Relaxed structures from a DFT study of MoO2 adsorbed on Mo(111)

They can include metastable forms and reference structures, such as a clean host or a free molecule. Learned potentials proposed many of the starting structures, and made any amorphous part.

A slab (Mo85O2), relaxed in rev-vdW-DF2 with the first 42 atoms held:
87
Lattice="11.7814 0 0 -5.8907 10.203 0 0 0 25" pbc="T T F"
Mo 9.257 0.486 6
Mo 1.683 1.943 6
Mo 5.891 3.401 6
Mo -1.683 4.859 6
Mo 2.525 6.316 6
Mo 6.732 7.774 6
Mo -0.841 9.231 6
Mo 6.732 0.972 6.909
Mo -0.841 2.429 6.909
Mo 3.366 3.887 6.909
Mo 7.574 5.344 6.909
Mo 0 6.802 6.909
Mo 4.208 8.26 6.909
Mo -3.366 9.717 6.909
Mo 0 0 7.818
Mo 4.208 1.458 7.818
Mo 8.415 2.915 7.818
Mo 0.842 4.373 7.818
Mo 5.049 5.83 7.818
Mo -2.525 7.288 7.818
Mo 1.683 8.745 7.818
Mo 9.257 0.486 8.727
Mo 1.683 1.943 8.727
Mo 5.891 3.401 8.727
Mo -1.683 4.859 8.727
Mo 2.525 6.316 8.727
Mo 6.732 7.774 8.727
Mo -0.841 9.231 8.727
Mo 6.732 0.972 9.636
Mo -0.841 2.429 9.636
Mo 3.366 3.887 9.636
Mo 7.574 5.344 9.636
Mo 0 6.802 9.636
Mo 4.208 8.26 9.636
Mo -3.366 9.717 9.636
Mo 0 0 10.545
Mo 4.208 1.458 10.545
Mo 8.415 2.915 10.545
Mo 0.842 4.373 10.545
Mo 5.049 5.83 10.545
Mo -2.525 7.288 10.545
Mo 1.683 8.745 10.545
Mo 5.88 3.406 11.449
Mo 9.254 0.484 11.467
Mo 1.684 1.948 11.471
Mo -1.676 4.86 11.464
Mo 2.529 6.316 11.474
Mo 6.731 7.77 11.464
Mo -0.841 9.238 11.466
Mo 6.736 0.966 12.4
Mo -0.835 2.424 12.392
Mo 3.357 3.895 12.407
Mo 7.577 5.339 12.396
Mo 0.007 6.795 12.393
Mo 4.201 8.258 12.396
Mo -3.367 9.713 12.391
Mo 4.198 1.474 13.298
Mo 8.421 2.912 13.271
Mo 0.849 4.375 13.307
Mo 5.04 5.813 13.312
Mo -2.526 7.278 13.279
Mo 1.67 8.754 13.295
Mo 5.884 10.199 13.293
Mo 5.914 3.393 14.206
Mo 9.259 0.508 14.274
Mo 1.687 1.938 14.261
Mo -1.687 4.824 14.262
Mo 2.554 6.311 14.306
Mo 6.714 7.77 14.254
Mo -0.857 9.213 14.265
Mo -0.83 2.414 15.021
Mo 7.604 5.367 15.023
Mo -0.008 6.796 15.011
Mo 4.185 8.301 15.023
Mo -3.38 9.693 15.01
Mo 6.736 0.962 15.059
Mo 3.286 3.893 15.156
Mo -2.526 7.285 15.745
Mo 5.876 10.196 15.749
Mo 4.186 1.388 15.784
Mo 0.777 4.404 15.78
Mo 5.106 5.893 15.807
Mo 1.653 8.739 15.753
Mo 8.436 2.941 15.881
Mo 5.848 3.482 16.747
O 3.954 3.043 17.003
O 7.53 3.321 17.59

A slab (Mo85O2), relaxed in rev-vdW-DF2 with the first 42 atoms held:
87
Lattice="11.7814 0 0 -5.8907 10.203 0 0 0 25" pbc="T T F"
Mo 9.257 0.486 6
Mo 1.683 1.943 6
Mo 5.891 3.401 6
Mo -1.683 4.859 6
Mo 2.525 6.316 6
Mo 6.732 7.774 6
Mo -0.841 9.231 6
Mo 6.732 0.972 6.909
Mo -0.841 2.429 6.909
Mo 3.366 3.887 6.909
Mo 7.574 5.344 6.909
Mo 0 6.802 6.909
Mo 4.208 8.26 6.909
Mo -3.366 9.717 6.909
Mo 0 0 7.818
Mo 4.208 1.458 7.818
Mo 8.415 2.915 7.818
Mo 0.842 4.373 7.818
Mo 5.049 5.83 7.818
Mo -2.525 7.288 7.818
Mo 1.683 8.745 7.818
Mo 9.257 0.486 8.727
Mo 1.683 1.943 8.727
Mo 5.891 3.401 8.727
Mo -1.683 4.859 8.727
Mo 2.525 6.316 8.727
Mo 6.732 7.774 8.727
Mo -0.841 9.231 8.727
Mo 6.732 0.972 9.636
Mo -0.841 2.429 9.636
Mo 3.366 3.887 9.636
Mo 7.574 5.344 9.636
Mo 0 6.802 9.636
Mo 4.208 8.26 9.636
Mo -3.366 9.717 9.636
Mo 0 0 10.545
Mo 4.208 1.458 10.545
Mo 8.415 2.915 10.545
Mo 0.842 4.373 10.545
Mo 5.049 5.83 10.545
Mo -2.525 7.288 10.545
Mo 1.683 8.745 10.545
Mo -0.844 9.241 11.442
Mo 9.252 0.487 11.469
Mo 1.686 1.944 11.469
Mo 5.893 3.396 11.469
Mo -1.684 4.864 11.466
Mo 2.517 6.324 11.464
Mo 6.735 7.774 11.47
Mo 6.727 0.98 12.406
Mo -0.835 2.42 12.385
Mo 3.362 3.89 12.385
Mo 7.571 5.335 12.391
Mo 0.002 6.801 12.392
Mo 4.213 8.251 12.39
Mo -3.375 9.726 12.405
Mo 4.206 1.453 13.3
Mo 8.414 2.906 13.297
Mo 0.824 4.378 13.29
Mo 5.046 5.823 13.287
Mo -2.538 7.298 13.301
Mo 1.677 8.762 13.303
Mo -5.884 10.199 13.301
Mo -0.85 9.244 14.194
Mo 9.257 0.47 14.254
Mo 1.721 1.925 14.298
Mo 5.872 3.355 14.29
Mo -1.693 4.837 14.251
Mo 2.534 6.299 14.258
Mo 6.737 7.765 14.256
Mo -0.845 2.416 15.006
Mo 3.338 3.939 15.02
Mo 7.569 5.325 15.011
Mo 4.218 8.231 15.014
Mo -0.004 6.785 15.06
Mo 6.816 1.016 15.157
Mo -3.468 9.697 15.157
Mo 5.04 5.825 15.745
Mo 11.715 0.023 15.778
Mo 4.159 1.579 15.795
Mo 8.473 2.963 15.782
Mo 0.813 4.367 15.755
Mo -2.525 7.225 15.805
Mo 1.71 8.7 15.801
Mo -0.915 9.436 16.648
O -2.776 8.872 17.01
O 0.892 10.142 17.017

A slab (Mo85O2), relaxed in rev-vdW-DF2 with the first 42 atoms held:
87
Lattice="11.7814 0 0 -5.8907 10.203 0 0 0 25" pbc="T T F"
Mo 9.257 0.486 6
Mo 1.683 1.943 6
Mo 5.891 3.401 6
Mo -1.683 4.859 6
Mo 2.525 6.316 6
Mo 6.732 7.774 6
Mo -0.841 9.231 6
Mo 6.732 0.972 6.909
Mo -0.841 2.429 6.909
Mo 3.366 3.887 6.909
Mo 7.574 5.344 6.909
Mo 0 6.802 6.909
Mo 4.208 8.26 6.909
Mo -3.366 9.717 6.909
Mo 0 0 7.818
Mo 4.208 1.458 7.818
Mo 8.415 2.915 7.818
Mo 0.842 4.373 7.818
Mo 5.049 5.83 7.818
Mo -2.525 7.288 7.818
Mo 1.683 8.745 7.818
Mo 9.257 0.486 8.727
Mo 1.683 1.943 8.727
Mo 5.891 3.401 8.727
Mo -1.683 4.859 8.727
Mo 2.525 6.316 8.727
Mo 6.732 7.774 8.727
Mo -0.841 9.231 8.727
Mo 6.732 0.972 9.636
Mo -0.841 2.429 9.636
Mo 3.366 3.887 9.636
Mo 7.574 5.344 9.636
Mo 0 6.802 9.636
Mo 4.208 8.26 9.636
Mo -3.366 9.717 9.636
Mo 0 0 10.545
Mo 4.208 1.458 10.545
Mo 8.415 2.915 10.545
Mo 0.842 4.373 10.545
Mo 5.049 5.83 10.545
Mo -2.525 7.288 10.545
Mo 1.683 8.745 10.545
Mo 9.253 0.485 11.47
Mo 1.677 1.945 11.464
Mo 5.888 3.406 11.453
Mo -1.679 4.86 11.461
Mo 2.529 6.319 11.468
Mo 6.731 7.77 11.468
Mo -0.838 9.232 11.468
Mo 6.734 0.965 12.402
Mo -0.837 2.421 12.394
Mo 3.365 3.882 12.407
Mo 7.573 5.339 12.41
Mo 0 6.8 12.396
Mo 4.204 8.256 12.403
Mo -3.37 9.708 12.394
Mo 4.2 1.448 13.26
Mo 8.416 2.913 13.265
Mo 0.846 4.375 13.29
Mo 5.05 5.815 13.302
Mo -2.53 7.28 13.288
Mo 1.67 8.758 13.292
Mo 5.887 10.199 13.29
Mo 5.9 3.359 14.234
Mo 9.257 0.501 14.291
Mo 1.707 1.926 14.271
Mo -1.689 4.827 14.263
Mo 2.53 6.334 14.284
Mo 6.708 7.761 14.282
Mo -0.87 9.243 14.285
Mo -0.818 2.428 15.014
Mo 3.334 3.9 15.037
Mo 7.586 5.37 15.04
Mo -0.007 6.8 15.009
Mo 4.189 8.288 15.026
Mo -3.39 9.694 15.018
Mo 6.721 0.974 15.061
Mo 11.769 -0.001 15.743
Mo 0.838 4.402 15.749
Mo -2.525 7.286 15.748
Mo 1.664 8.741 15.745
Mo 8.484 2.93 15.844
Mo 5.046 5.785 15.796
Mo 4.128 1.425 15.85
Mo 5.899 3.349 16.862
O 7.633 3.455 17.549
O 4.487 2.346 17.562
